Relaxed structures: Im-3m Na(110) on Pnma NiGe(001)

9 cells of Na(110) on 6 of NiGe(001), with [1-13] along [010]; the film is strained by +1.0% and −2.9% in the plane and +0.8% along its normal. The learned potential PET-MAD placed the film on the substrate, for up to three pairs of terminations. DFT then relaxed up to 6 Å on each side of the interface, with the rest of the substrate held and the rest of the film rigid, and the same atoms of each slab alone.

The interface (Ge48Na36Ni48), relaxed in r2SCAN+rVV10:
132
Lattice="6.8514 0 0 0 15.9456 0 0 0 34.56" pbc="T T F"
Ge 0.861 1.619 6.603
Ge 4.287 1.619 6.603
Ge 0.861 6.934 6.603
Ge 4.287 6.934 6.603
Ge 0.861 12.249 6.603
Ge 4.287 12.249 6.603
Ni 2.572 0.124 7.154
Ni 5.998 0.124 7.154
Ni 2.572 5.44 7.154
Ni 5.998 5.44 7.154
Ni 2.572 10.755 7.154
Ni 5.998 10.755 7.154
Ni 2.572 2.711 7.733
Ni 5.998 2.711 7.733
Ni 2.572 8.026 7.733
Ni 5.998 8.026 7.733
Ni 2.572 13.341 7.733
Ni 5.998 13.341 7.733
Ge 0.859 4.287 8.256
Ge 4.285 4.287 8.256
Ge 0.859 9.603 8.256
Ge 4.285 9.603 8.256
Ge 0.859 14.918 8.256
Ge 4.285 14.918 8.256
Ge 2.572 1.052 9.361
Ge 5.998 1.052 9.361
Ge 2.572 6.367 9.361
Ge 5.998 6.367 9.361
Ge 2.572 11.682 9.361
Ge 5.998 11.682 9.361
Ni 0.858 2.647 9.932
Ni 4.283 2.647 9.932
Ni 0.858 7.962 9.932
Ni 4.283 7.962 9.932
Ni 0.858 13.277 9.932
Ni 4.283 13.277 9.932
Ni 0.859 5.281 10.581
Ni 4.285 5.281 10.581
Ni 0.859 10.596 10.581
Ni 4.285 10.596 10.581
Ni 0.859 15.911 10.581
Ni 4.285 15.911 10.581
Ge 2.57 3.677 11.214
Ge 5.996 3.677 11.214
Ge 2.57 8.993 11.214
Ge 5.996 8.993 11.214
Ge 2.57 14.308 11.214
Ge 5.996 14.308 11.214
Ge 0.847 1.62 12.219
Ge 4.291 1.578 12.229
Ge 0.844 6.933 12.214
Ge 4.282 6.92 12.222
Ge 4.286 12.247 12.205
Ge 0.85 12.257 12.235
Ni 2.571 10.646 12.841
Ni 5.977 10.66 12.843
Ni 2.525 0.003 12.87
Ni 6.037 0.006 12.877
Ni 2.547 5.32 12.861
Ni 6.012 5.333 12.85
Ni 2.585 2.676 13.402
Ni 2.56 8.015 13.387
Ni 2.603 13.325 13.413
Ni 5.98 2.654 13.497
Ni 5.981 7.987 13.481
Ni 5.967 13.306 13.498
Ge 4.285 4.233 14.049
Ge 0.845 9.577 14.047
Ge 0.85 4.204 14.107
Ge 4.27 9.559 14.101
Ge 4.274 14.915 14.098
Ge 0.859 14.819 14.172
Ge 5.977 0.935 15.222
Ge 5.975 6.26 15.186
Ge 5.947 11.571 15.199
Ge 2.499 1.439 15.348
Ge 2.534 6.805 15.334
Ge 2.519 12.118 15.384
Ni 4.513 2.708 15.83
Ni 0.547 8.031 15.779
Ni 4.54 8.004 15.849
Ni 4.508 13.333 15.816
Ni 0.516 2.716 15.911
Ni 0.508 13.301 15.973
Ni 3.969 5.244 16.128
Ni 1.107 5.251 16.203
Ni 1.076 10.536 16.168
Ni 3.952 10.52 16.228
Ni 3.983 15.879 16.236
Ni 1.079 15.833 16.294
Ge 5.929 4.277 17.039
Ge 5.978 9.477 17.031
Ge 2.548 3.617 17.052
Ge 2.507 8.853 17.081
Ge 5.895 14.791 17.11
Ge 2.606 14.197 17.175
Na 5.846 1.521 18.243
Na 5.506 12.056 18.317
Na 2.611 1.218 18.523
Na 0.49 7.163 18.541
Na 2.027 11.54 18.625
Na 3.887 5.562 18.969
Na 0.745 3.949 19.435
Na 4.263 8.943 19.364
Na 0.781 14.632 19.401
Na 4.201 14.628 20.01
Na 6.663 9.794 21.702
Na 5.099 2.29 21.797
Na 1.507 0.824 22.043
Na 5.873 6.131 22.006
Na 3.465 11.62 22.009
Na 2.661 7.832 22.066
Na 0.159 13.229 22.215
Na 2.25 4.356 22.256
Na 3.159 1.713 24.974
Na 0.114 3.485 24.974
Na 3.92 5.257 24.974
Na 0.875 7.028 24.974
Na 4.681 8.8 24.974
Na 1.636 10.572 24.974
Na 5.442 12.344 24.974
Na 2.397 14.115 24.974
Na 6.204 15.887 24.974
Na 1.256 0.831 27.951
Na 5.062 2.603 27.951
Na 2.017 4.375 27.951
Na 5.823 6.147 27.951
Na 2.778 7.918 27.951
Na 6.585 9.69 27.951
Na 3.539 11.462 27.951
Na 0.494 13.234 27.951
Na 4.301 15.005 27.951

The strained slab of Im-3m Na(110) alone (Na36), relaxed in r2SCAN+rVV10:
36
Lattice="6.8514 0 0 0 15.9456 0 0 0 22.4" pbc="T T F"
Na 3.149 1.731 6.732
Na 0.104 3.503 6.732
Na 3.91 5.275 6.732
Na 0.865 7.047 6.732
Na 4.672 8.818 6.732
Na 1.627 10.59 6.732
Na 5.433 12.362 6.732
Na 2.388 14.133 6.732
Na 6.194 15.905 6.732
Na 1.246 0.845 9.713
Na 5.052 2.617 9.713
Na 2.007 4.389 9.713
Na 5.814 6.161 9.713
Na 2.768 7.932 9.713
Na 6.575 9.704 9.713
Na 3.53 11.476 9.713
Na 0.485 13.248 9.713
Na 4.291 15.019 9.713
Na 3.15 1.726 12.69
Na 0.105 3.498 12.69
Na 3.912 5.269 12.69
Na 0.866 7.041 12.69
Na 4.673 8.813 12.69
Na 1.628 10.585 12.69
Na 5.434 12.356 12.69
Na 2.389 14.128 12.69
Na 6.195 15.9 12.69
Na 1.247 0.844 15.668
Na 5.054 2.616 15.668
Na 2.009 4.388 15.668
Na 5.815 6.159 15.668
Na 2.77 7.931 15.668
Na 6.576 9.703 15.668
Na 3.531 11.475 15.668
Na 0.486 13.246 15.668
Na 4.292 15.018 15.668
